Relaxed structures: amorphous Si63Al37 oxynitride with 42% N

A learned potential made each cell by melting and quenching, and DFT then relaxed it at 0 K.

A cell of the glass, with its volume free (Al15N25O35Si25), relaxed in r2SCAN+rVV10:
100
Lattice="10.5062 0 0 0 10.5062 0 0 0 10.5062" pbc="T T T"
Si 10.373 7.43 0.405
O 3.479 8.342 0.372
O 10.393 1.371 0.526
Si 5.866 1.815 0.455
Si 9.051 2.504 0.786
N 7.56 1.644 0.911
N 4.887 3.108 1.051
Si 5.616 4.636 1.141
N 10.195 5.874 1.219
O 4.596 5.81 1.434
O 7.081 7.097 1.356
Si 5.568 9.657 1.43
O 0.172 8.488 1.6
N 5.015 0.738 1.684
Al 3.729 7.28 1.713
Al 0.589 0.495 2.063
O 9.528 3.341 2.133
O 6.841 4.437 2.215
O 7.035 9.543 2.323
Al 7.832 0.554 2.373
Si 4.385 2.252 2.415
N 4.787 8.611 2.546
Si 10.152 4.83 2.615
N 1.962 9.948 2.691
O 9.491 0.081 2.765
N 2.308 7.073 2.761
Al 6.499 7.867 2.828
Si 1.274 8.381 2.839
O 2.86 2.377 2.928
Al 3.638 9.899 3.335
O 0.524 1.761 3.421
N 1.116 4.523 3.449
Si 7.339 5.055 3.595
O 8.937 5.341 3.609
O 5.254 2.805 3.665
Si 1.6 2.942 3.844
O 7.778 1.457 3.879
N 6.444 6.442 3.903
Al 2.46 5.766 4.023
Al 9.55 1.156 4.198
O 0.45 8.255 4.309
O 4.199 0.331 4.677
Si 5.032 3.792 4.958
N 3.891 4.968 4.958
O 6.577 8.756 4.977
N 6.966 4.066 5.116
Si 6.361 7.142 5.389
Al 7.418 2.13 5.456
O 1.596 2.777 5.451
O 2.399 6.895 5.463
Si 1.271 8.022 5.715
N 9.281 1.711 5.952
Si 4.555 1.081 6.063
O 4.784 2.696 6.11
O 2.023 9.413 6.108
O 9.565 4.459 6.196
O 4.983 7.276 6.229
Si 6.974 9.712 6.229
Si 8.016 4.922 6.327
N 7.737 6.63 6.298
N 6.338 0.802 6.362
Al 0.134 3.021 6.367
N 8.66 9.577 6.394
Al 3.553 5.921 6.626
Al 9.077 7.828 6.588
N 0.25 7.501 6.951
Si 9.382 0.445 7.213
N 3.48 0.785 7.351
Si 2.03 10.304 7.48
N 2.092 5.494 7.697
O 6.256 9.189 7.684
N 0.444 0.366 7.833
O 5.249 5.545 7.814
N 7.701 4.309 7.9
Al 5.373 7.542 7.993
N 0.277 3.053 8.183
Si 0.813 6.46 8.204
Al 6.557 0.466 8.364
O 8.285 0.785 8.405
O 3.623 3.309 8.541
Si 9.349 4.057 8.512
O 3.727 7.532 8.458
Al 2.057 4.027 8.731
Si 6.496 5.198 8.748
Si 3.727 1.738 8.831
N 10.016 5.596 8.895
O 2.332 9.559 8.867
O 6.741 6.94 9.149
Al 0.668 1.544 9.302
N 5.361 1.335 9.403
Si 2.666 8.154 9.528
O 2.374 1.474 9.725
N 1.142 7.361 9.713
N 9.187 3.682 10.164
O 6.37 4.632 10.214
O 8.936 8.023 10.24
O 1.458 4.219 10.39
Si 10.481 4.841 10.414
Si 7.342 7.814 10.472
O 6.29 9.16 10.484

A cell of the glass, with its volume free (Al15N25O35Si25), relaxed in r2SCAN+rVV10:
100
Lattice="10.4986 0 0 0 10.4986 0 0 0 10.4986" pbc="T T T"
Si 2.146 7.331 0.154
Si 7.825 0.592 0.263
Si 0.672 1.499 0.281
N 4.316 4.163 0.278
N 5.78 8.342 0.439
Al 3.109 2.906 0.63
N 1.082 6.043 0.649
O 8.307 9.53 0.634
O 3.689 10.148 0.733
O 10.108 2.679 0.753
Si 5.275 9.923 0.751
Al 9.741 5.578 0.906
O 3.529 7.038 0.91
O 1.377 8.626 0.922
O 8.377 4.405 1.478
O 8.613 6.956 1.525
O 0.927 0.655 1.649
N 7.919 1.507 1.698
Si 4.915 7.427 1.679
Si 8.947 2.862 1.887
Si 8.535 8.57 1.936
O 2.039 3.812 2.031
Al 4.989 4.468 1.97
O 3.462 1.842 2.15
N 5.792 6.05 2.055
Si 0.871 9.605 2.098
O 6.003 3.122 2.184
Si 1.491 5.416 2.183
N 5.623 0.166 2.428
Al 7.492 5.701 2.408
Al 3.664 10.383 2.482
Si 6.471 1.684 2.637
O 10.442 5.248 2.706
N 9.919 9.131 2.874
N 4.546 8.513 2.966
Si 2.869 2.934 3.232
O 2.359 6.152 3.296
N 7.513 8.732 3.311
O 2.085 9.784 3.307
O 9.373 2.945 3.426
O 3.945 4.121 3.595
Si 5.891 9.278 3.641
O 6.485 1.796 4.244
Al 9.747 4.478 4.194
N 7.886 5.355 4.188
O 2.124 2.142 4.322
Si 8.846 9.385 4.282
Al 3.502 5.74 4.564
O 5.138 6.201 4.782
O 8.427 0.316 4.88
Si 1.762 9.893 4.967
O 0.573 0.378 5.315
Si 6.438 5.463 5.311
Al 8.574 6.589 5.341
N 5.937 9.796 5.324
Si 6.947 0.794 5.425
O 0.537 3.746 5.355
N 10.36 6.035 5.51
O 1.429 8.409 5.506
N 9.125 8.324 5.608
O 3.183 10.347 5.596
Al 1.031 2.032 5.772
O 6.039 4.042 5.959
Si 0.151 7.636 6.096
N 2.596 5.874 6.213
Si 1.086 5.047 6.281
O 7.169 6.498 6.369
Si 3.495 0.832 6.881
N 6.902 1.621 6.877
Si 5.321 9.219 6.921
N 2.53 2.121 6.959
O 4.298 7.925 7.112
Si 6.699 3.267 7.236
Al 8.521 8.541 7.539
O 9.467 9.963 7.64
N 4.696 0.142 7.74
N 10.375 2.139 7.731
Si 3.297 6.683 7.656
O 10.358 7.429 7.69
N 8.018 4.249 7.755
N 0.891 4.572 7.907
N 6.71 9.113 7.97
Al 1.579 2.788 8.327
Al 9.689 3.77 8.278
O 4.296 5.581 8.325
Al 6.511 0.564 8.403
Si 9.626 0.796 8.487
O 5.643 3.344 8.521
O 8.08 7.226 8.771
Si 7.982 5.555 8.859
Al 0.57 6.151 8.876
N 2.202 7.134 8.949
N 8.142 1.167 9.243
Si 5.087 4.636 9.372
Al 6.502 7.819 9.361
N 9.49 5.26 9.602
O 6.448 5.701 9.57
O 0.037 0.387 9.807
N 1.933 2.276 10.013
O 6.146 0.453 10.324

A cell of the glass, with its volume free (Al15N25O35Si25), relaxed in r2SCAN+rVV10:
100
Lattice="10.4712 0 0 0 10.4712 0 0 0 10.4712" pbc="T T T"
O 3.171 7.772 0.048
O 4.924 9.565 0.016
N 6.435 3.228 0.224
Al 8.744 5.773 0.2
N 7.588 9.191 0.16
Al 2.45 1.665 0.63
N 2.201 10.22 0.628
Si 3.443 6.39 0.799
Al 9.4 1.621 1.077
N 1.906 5.66 1.075
Si 0.809 7.012 1.189
N 9.997 10.323 1.161
N 4.238 1.687 1.491
Si 8.439 9.775 1.503
O 7.513 5.664 1.689
O 9.68 6.594 1.666
O 7.836 0.839 1.848
Al 6.438 4.06 1.826
O 4.401 6.654 2.064
O 1.504 7.821 2.337
Al 2.163 9.388 2.394
N 1.995 2.846 2.458
N 9.669 2.572 2.637
Si 3.622 2.778 2.651
Si 8.392 6.796 2.729
N 8.101 8.523 2.762
N 4.724 4.158 2.863
O 3.781 9.469 2.881
Al 4.734 0.361 3.002
O 6.86 2.923 3.193
Si 0.607 2.988 3.394
Si 4.413 5.787 3.42
Al 8.207 1.821 3.451
O 6.3 0 3.708
O 1.281 9.641 3.956
N 4.031 1.771 4.126
O 2.933 5.79 4.064
Si 7.527 9.473 4.102
O 8.757 0.206 4.233
Al 5.464 3.042 4.243
N 8.474 6.152 4.304
O 5.565 6.286 4.401
N 0.427 4.422 4.599
Al 0.022 0.184 4.682
N 0.923 1.839 4.848
O 0.485 7.158 4.758
Si 2.069 4.894 5.057
Si 9.957 5.92 5.133
Si 2.694 1.953 5.289
O 8.445 2.609 5.331
Al 6.977 6.705 5.299
Si 1.152 8.544 5.28
O 2.885 3.555 5.443
N 7.234 8.55 5.501
O 5.805 3.673 5.721
Al 10.183 2.826 6.011
O 2.567 8.297 6.004
N 0.123 9.543 6.116
O 6.756 0.635 6.411
O 1.923 5.639 6.451
O 4.86 9.238 6.576
O 2.939 1.209 6.709
Si 7.761 1.87 6.699
Si 6.45 9.49 6.688
O 6.951 5.731 6.904
N 9.852 5.779 6.876
O 9.238 1.297 7.128
Si 6.095 4.251 7.149
Si 3.582 8.502 7.244
N 0.35 3.405 7.622
Si 0.866 5.048 7.569
Al 10.248 10.404 7.586
N 7.161 3.05 7.802
O 4.703 4.559 7.89
O 3.96 7.059 7.895
Al 8.418 5.781 7.97
Si 2.648 0.777 8.267
N 6.904 9.065 8.275
N 3.04 9.572 8.491
Si 3.677 5.614 8.613
N 0.961 0.832 8.696
N 2.014 5.228 8.84
O 9.649 9.407 8.87
Si 0.233 2.421 9.066
Si 8.277 8.624 9.198
O 8.525 7.027 9.271
O 6.242 0.958 9.426
O 3.535 1.632 9.396
O 7.948 4.789 9.37
Si 7.654 3.137 9.504
Si 6.309 9.869 9.721
N 9.123 2.306 9.83
O 10.255 5.106 10.156
O 4.254 5.52 10.157
Si 3.352 9.315 10.182
N 1.294 2.919 10.337
Si 1.319 4.62 10.325
Al 0.515 9.684 10.273
Al 5.153 1.96 10.359
O 0.519 7.91 10.364
